Relaxed structures: Pm-3m CuAu3(100) on Cmcm TiSi2(010)

4 cells of CuAu3(100) on 5 of TiSi2(010), with [001] along [201]; the film is strained by −0.4% and −1.5% in the plane and +1.6% along its normal. The learned potential PET-MAD placed the film on the substrate, for up to three pairs of terminations. DFT then relaxed up to 6 Å on each side of the interface, with the rest of the substrate held and the rest of the film rigid, and the same atoms of each slab alone.

The interface (36 Au, 12 Cu, 40 Si and 20 Ti atoms), relaxed in r2SCAN+rVV10:
108
Lattice="-7.0448 3.5634 0 -3.5224 -7.1268 0 0 0 38.4" pbc="T T F"
Si -8.805 -2.675 7.251
Si -5.283 -2.675 7.251
Si -1.76 -2.675 7.251
Si -5.283 0.889 7.251
Si -1.76 0.889 7.251
Ti -7.045 -4.455 7.841
Ti -3.522 -4.455 7.841
Ti -7.045 -0.892 7.841
Ti -3.522 -0.892 7.841
Ti -7.045 2.671 7.841
Si -3.52 -6.234 9.794
Si -8.805 -4.452 9.816
Si -5.282 -4.452 9.816
Si -7.043 -2.67 9.794
Si -3.52 -2.67 9.794
Si -8.805 -0.889 9.816
Si -5.282 -0.889 9.816
Si -1.76 -0.889 9.816
Si -7.043 0.893 9.794
Si -3.52 0.893 9.794
Ti -8.806 -2.672 11.811
Ti -5.284 -2.672 11.811
Ti -1.761 -2.672 11.811
Ti -5.284 0.891 11.811
Ti -1.761 0.891 11.811
Si -7.045 -4.454 12.383
Si -3.522 -4.454 12.383
Si -7.045 -0.891 12.383
Si -3.522 -0.891 12.383
Si -7.045 2.673 12.383
Si -3.522 -6.236 13.959
Si -7.045 -2.673 13.959
Si -3.522 -2.673 13.959
Si -7.045 0.891 13.959
Si -3.522 0.891 13.959
Ti -5.283 -4.454 14.511
Ti -8.803 -0.889 14.524
Ti -5.286 -0.888 14.525
Ti -1.759 -0.893 14.525
Ti -5.286 2.671 14.524
Si -3.521 -4.462 16.538
Si -7.045 -4.447 16.538
Si -8.805 -2.672 16.529
Si -5.278 -2.671 16.523
Si -1.759 -2.677 16.54
Si -3.522 -0.891 16.541
Si -5.285 0.895 16.54
Si -1.766 0.889 16.523
Si -7.04 -0.886 16.553
Si -7.048 2.668 16.553
Ti -3.561 -6.239 18.463
Ti -7.004 -2.669 18.463
Ti -3.506 -2.724 18.458
Ti -7.044 0.89 18.545
Ti -3.537 0.943 18.458
Si -5.213 -0.943 19.142
Si -1.829 -0.839 19.142
Si -8.804 -4.37 19.181
Si -8.806 -0.976 19.18
Si -5.282 -4.454 19.319
Cu -7.094 -1.117 20.786
Cu -6.993 2.899 20.787
Au -1.874 -2.558 20.867
Cu -4.875 -2.547 20.881
Au -5.167 0.776 20.867
Cu -2.167 0.764 20.88
Au -3.431 -4.96 21.025
Au -7.133 -3.95 21.025
Au -3.521 -0.892 22.509
Au -8.804 -2.675 22.874
Au -7.041 0.892 22.966
Au -5.28 -4.453 23.129
Au -6.128 -1.781 23.095
Au -0.915 0 23.095
Au -2.655 -3.526 23.32
Au -4.381 1.742 23.32
Au -3.487 -5.415 25.14
Au -7.071 -3.496 25.14
Au -1.758 -1.704 25.121
Cu -7.912 -0.869 25.124
Au -5.277 -0.08 25.12
Cu -6.168 2.65 25.123
Cu -4.411 -2.681 25.171
Cu -2.625 0.899 25.172
Au -5.278 -4.455 27.172
Au -2.637 -3.565 27.172
Au -8.8 -2.673 27.172
Au -6.159 -1.783 27.172
Au -3.517 -0.892 27.172
Au -0.876 -0.001 27.172
Au -7.039 0.89 27.172
Au -4.398 1.78 27.172
Au -3.516 -5.346 29.187
Au -7.038 -3.565 29.187
Cu -4.397 -2.671 29.225
Au -1.755 -1.783 29.187
Cu -7.92 -0.889 29.225
Au -5.277 -0.001 29.187
Cu -2.636 0.892 29.225
Cu -6.158 2.674 29.225
Au -5.275 -4.456 31.201
Au -2.634 -3.566 31.196
Au -8.798 -2.674 31.201
Au -6.156 -1.784 31.196
Au -3.514 -0.893 31.201
Au -0.873 -0.002 31.196
Au -7.037 0.889 31.201
Au -4.395 1.779 31.196

The strained slab of Pm-3m CuAu3(100) alone (36 Au and 12 Cu atoms), relaxed in r2SCAN+rVV10:
48
Lattice="-7.0448 3.5634 0 -3.5224 -7.1268 0 0 0 24" pbc="T T F"
Au -3.514 -5.347 6.931
Au -7.037 -3.566 6.931
Au -1.753 -1.784 6.931
Au -5.276 -0.002 6.931
Cu -4.394 -2.674 7.124
Cu -7.917 -0.892 7.124
Cu -2.633 0.889 7.124
Cu -6.156 2.671 7.124
Au -5.276 -4.456 8.99
Au -2.634 -3.566 8.993
Au -8.798 -2.675 8.99
Au -6.156 -1.784 8.993
Au -3.515 -0.893 8.99
Au -0.873 -0.002 8.993
Au -7.037 0.889 8.99
Au -4.395 1.779 8.993
Au -3.515 -5.347 11.031
Au -7.037 -3.566 11.031
Cu -4.396 -2.674 11.025
Au -1.754 -1.784 11.031
Cu -7.918 -0.892 11.025
Au -5.276 -0.002 11.031
Cu -2.635 0.89 11.025
Cu -6.157 2.671 11.025
Au -5.276 -4.456 13.062
Au -2.635 -3.566 13.062
Au -8.798 -2.675 13.062
Au -6.157 -1.784 13.062
Au -3.515 -0.893 13.062
Au -0.873 -0.003 13.062
Au -7.037 0.889 13.062
Au -4.396 1.779 13.062
Au -3.514 -5.348 15.077
Au -7.036 -3.566 15.077
Cu -4.395 -2.672 15.116
Au -1.753 -1.784 15.077
Cu -7.918 -0.891 15.116
Au -5.275 -0.003 15.077
Cu -2.634 0.891 15.116
Cu -6.156 2.673 15.116
Au -5.273 -4.457 17.091
Au -2.632 -3.567 17.086
Au -8.796 -2.676 17.091
Au -6.154 -1.785 17.086
Au -3.512 -0.894 17.091
Au -0.87 -0.004 17.086
Au -7.034 0.888 17.091
Au -4.393 1.778 17.086

The interface (36 Au, 12 Cu, 40 Si and 20 Ti atoms), relaxed in r2SCAN+rVV10:
108
Lattice="-7.0448 3.5634 0 -3.5224 -7.1268 0 0 0 38.4" pbc="T T F"
Si -3.527 -6.234 7.396
Si -8.808 -4.448 7.411
Si -5.286 -4.448 7.411
Si -7.049 -2.671 7.396
Si -3.527 -2.671 7.396
Si -8.808 -0.885 7.411
Si -5.286 -0.885 7.411
Si -1.763 -0.885 7.411
Si -7.049 0.892 7.396
Si -3.527 0.892 7.396
Ti -8.809 -2.671 9.426
Ti -5.286 -2.671 9.426
Ti -1.764 -2.672 9.426
Ti -5.286 0.892 9.426
Ti -1.764 0.892 9.426
Si -7.048 -4.452 9.912
Si -3.525 -4.452 9.912
Si -7.048 -0.889 9.912
Si -3.525 -0.889 9.912
Si -7.048 2.674 9.912
Si -3.523 -6.236 11.53
Si -7.045 -2.673 11.53
Si -3.523 -2.673 11.53
Si -7.045 0.89 11.53
Si -3.523 0.89 11.53
Ti -5.284 -4.454 12.149
Ti -8.806 -0.891 12.149
Ti -5.284 -0.891 12.149
Ti -1.761 -0.891 12.149
Ti -5.284 2.673 12.149
Si -5.288 -6.232 14.13
Si -7.048 -4.453 14.146
Si -3.52 -4.456 14.146
Si -8.806 -2.673 14.133
Si -5.279 -2.677 14.13
Si -1.758 -2.677 14.135
Si -7.045 -0.892 14.148
Si -5.287 0.895 14.135
Si -7.045 2.673 14.147
Si -3.523 -0.891 14.152
Ti -3.557 -6.231 16.087
Ti -7.011 -2.679 16.087
Ti -3.505 -2.689 16.118
Ti -7.045 0.89 16.121
Ti -3.541 0.907 16.118
Si -5.284 -4.455 16.795
Si -8.818 -4.338 16.843
Si -8.795 -1.01 16.844
Si -5.27 -0.913 16.776
Si -1.777 -0.869 16.774
Si -1.75 -2.679 18.329
Si -5.296 0.896 18.334
Si -5.29 -6.225 18.447
Si -5.279 -2.686 18.447
Ti -7.071 -4.481 18.769
Ti -3.497 -4.43 18.771
Ti -7.059 -0.899 18.768
Ti -3.523 -0.892 18.835
Ti -7.034 2.679 18.766
Si -8.807 -2.675 19.061
Au -3.776 -6.152 20.809
Au -6.795 -2.766 20.81
Cu -4.162 -2.734 20.78
Au -1.629 -1.749 20.782
Cu -8.756 -0.811 20.8
Au -5.42 -0.045 20.785
Cu -2.889 0.946 20.778
Cu -5.334 2.58 20.794
Au -5.289 -4.463 22.545
Au -3.524 -0.897 22.787
Au -8.808 -2.68 22.941
Au -7.051 0.878 22.855
Au -2.715 -3.553 22.993
Au -4.344 1.755 22.993
Au -6.124 -1.748 23.19
Au -0.923 -0.054 23.186
Au -3.564 -5.302 24.974
Au -7.01 -3.628 24.975
Cu -4.402 -2.679 25.017
Au -1.785 -1.853 25.016
Cu -7.955 -0.901 24.985
Au -5.265 0.053 25.017
Cu -2.648 0.878 25.012
Cu -6.142 2.664 24.985
Au -5.286 -4.463 27.031
Au -2.645 -3.573 27.032
Au -8.808 -2.682 27.031
Au -6.167 -1.791 27.032
Au -3.525 -0.9 27.031
Au -0.884 -0.01 27.032
Au -7.047 0.882 27.031
Au -4.406 1.772 27.032
Au -3.524 -5.355 29.047
Au -7.046 -3.573 29.047
Au -1.763 -1.792 29.047
Au -5.285 -0.01 29.047
Cu -4.405 -2.68 29.085
Cu -7.928 -0.898 29.085
Cu -2.644 0.884 29.085
Cu -6.166 2.666 29.085
Au -5.283 -4.465 31.061
Au -2.642 -3.574 31.055
Au -8.806 -2.683 31.061
Au -6.164 -1.793 31.055
Au -3.522 -0.901 31.061
Au -0.881 -0.011 31.055
Au -7.045 0.88 31.061
Au -4.403 1.771 31.055

The interface (36 Au, 12 Cu, 40 Si and 20 Ti atoms), relaxed in r2SCAN+rVV10:
108
Lattice="-7.0448 3.5634 0 -3.5224 -7.1268 0 0 0 38.4" pbc="T T F"
Si -8.805 -2.675 7.189
Si -5.283 -2.675 7.189
Si -1.76 -2.675 7.189
Si -5.283 0.889 7.189
Si -1.76 0.889 7.189
Ti -7.045 -4.455 7.779
Ti -3.522 -4.455 7.779
Ti -7.045 -0.892 7.779
Ti -3.522 -0.892 7.779
Ti -7.045 2.671 7.779
Si -3.52 -6.234 9.732
Si -7.043 -2.67 9.732
Si -3.52 -2.67 9.732
Si -7.043 0.893 9.732
Si -3.52 0.893 9.732
Si -8.805 -4.452 9.754
Si -5.282 -4.452 9.754
Si -8.805 -0.889 9.754
Si -5.282 -0.889 9.754
Si -1.76 -0.889 9.754
Ti -8.806 -2.672 11.749
Ti -5.284 -2.672 11.749
Ti -1.761 -2.672 11.749
Ti -5.284 0.891 11.749
Ti -1.761 0.891 11.749
Si -7.045 -4.454 12.321
Si -3.522 -4.454 12.321
Si -7.045 -0.891 12.321
Si -3.522 -0.891 12.321
Si -7.045 2.673 12.321
Si -3.522 -6.236 13.897
Si -7.045 -2.673 13.897
Si -3.522 -2.673 13.897
Si -7.045 0.891 13.897
Si -3.522 0.891 13.897
Ti -5.283 -4.454 14.45
Ti -8.803 -0.888 14.466
Ti -5.286 -0.889 14.464
Ti -1.759 -0.892 14.465
Ti -5.287 2.671 14.465
Si -3.523 -4.458 16.479
Si -7.042 -4.449 16.479
Si -8.805 -2.672 16.474
Si -5.276 -2.673 16.467
Si -1.756 -2.673 16.477
Si -7.04 -0.887 16.492
Si -3.522 -0.89 16.486
Si -5.286 0.893 16.477
Si -1.767 0.893 16.468
Si -7.047 2.671 16.492
Ti -3.572 -6.251 18.406
Ti -6.992 -2.655 18.402
Ti -3.502 -2.726 18.401
Ti -3.541 0.948 18.401
Ti -7.042 0.893 18.496
Si -8.788 -4.39 19.004
Si -8.818 -0.952 19
Si -5.212 -0.911 19.042
Si -1.829 -0.87 19.026
Si -5.279 -4.45 19.332
Au -7.309 -1.123 20.941
Au -3.284 -4.865 20.993
Au -7.262 -4.032 20.991
Au -4.859 -2.458 21.007
Au -1.982 -2.389 20.951
Au -5.037 0.618 20.961
Au -2.159 0.683 20.99
Au -6.754 2.916 20.959
Au -8.791 -2.66 22.924
Au -3.509 -0.878 22.919
Au -5.277 -4.452 23.028
Au -7.038 0.896 22.96
Cu -2.634 -3.558 23.231
Cu -6.153 -1.765 23.234
Cu -0.876 0.009 23.236
Cu -4.398 1.799 23.235
Au -3.5 -5.323 25.102
Au -7.049 -3.564 25.102
Au -4.407 -2.649 25.102
Au -1.76 -1.778 25.081
Au -7.91 -0.886 25.089
Au -5.266 0.017 25.083
Au -2.622 0.889 25.107
Au -6.163 2.689 25.087
Au -5.274 -4.444 27.124
Cu -2.637 -3.552 27.141
Au -8.796 -2.662 27.124
Cu -6.159 -1.77 27.141
Au -3.513 -0.881 27.124
Cu -0.875 0.012 27.141
Au -7.035 0.901 27.124
Cu -4.398 1.793 27.141
Au -3.508 -5.336 29.17
Au -7.03 -3.554 29.17
Au -4.392 -2.664 29.169
Au -1.747 -1.772 29.17
Au -7.914 -0.883 29.169
Au -5.269 0.009 29.17
Au -2.631 0.899 29.169
Au -6.153 2.681 29.169
Cu -2.627 -3.552 31.034
Cu -6.149 -1.77 31.034
Cu -0.866 0.011 31.034
Cu -4.388 1.793 31.034
Au -5.27 -4.445 31.262
Au -8.793 -2.663 31.262
Au -3.509 -0.881 31.262
Au -7.031 0.9 31.262

The strained slab of Pm-3m CuAu3(100) alone (36 Au and 12 Cu atoms), relaxed in r2SCAN+rVV10:
48
Lattice="-7.0448 3.5634 0 -3.5224 -7.1268 0 0 0 24" pbc="T T F"
Au -3.272 -4.877 6.9
Au -7.245 -3.996 6.899
Au -4.825 -2.431 6.898
Au -1.961 -2.215 6.899
Au -7.452 -1.097 6.897
Au -5.033 0.469 6.9
Au -2.168 0.685 6.897
Au -6.587 2.914 6.899
Au -5.26 -4.435 8.864
Au -8.78 -2.653 8.864
Au -3.497 -0.871 8.864
Au -7.021 0.91 8.864
Cu -2.619 -3.543 9.068
Cu -6.139 -1.762 9.07
Cu -0.854 0.022 9.07
Cu -4.38 1.801 9.068
Au -3.492 -5.313 10.95
Au -7.026 -3.556 10.949
Au -1.743 -1.774 10.949
Au -5.253 0.032 10.949
Au -4.391 -2.646 10.956
Au -7.89 -0.876 10.955
Au -2.606 0.905 10.955
Au -6.152 2.699 10.955
Au -5.258 -4.434 12.981
Cu -2.621 -3.542 12.998
Au -8.781 -2.653 12.981
Cu -6.144 -1.761 12.998
Au -3.497 -0.871 12.981
Cu -0.86 0.021 12.998
Au -7.02 0.911 12.981
Cu -4.383 1.803 12.998
Au -3.493 -5.326 15.027
Au -7.015 -3.544 15.027
Au -4.377 -2.655 15.026
Au -1.731 -1.763 15.027
Au -7.899 -0.873 15.026
Au -5.254 0.019 15.027
Au -2.616 0.909 15.026
Au -6.138 2.69 15.026
Cu -2.612 -3.542 16.891
Cu -6.134 -1.761 16.891
Cu -0.851 0.021 16.891
Cu -4.373 1.803 16.891
Au -5.255 -4.435 17.119
Au -8.777 -2.653 17.119
Au -3.494 -0.872 17.119
Au -7.016 0.91 17.119
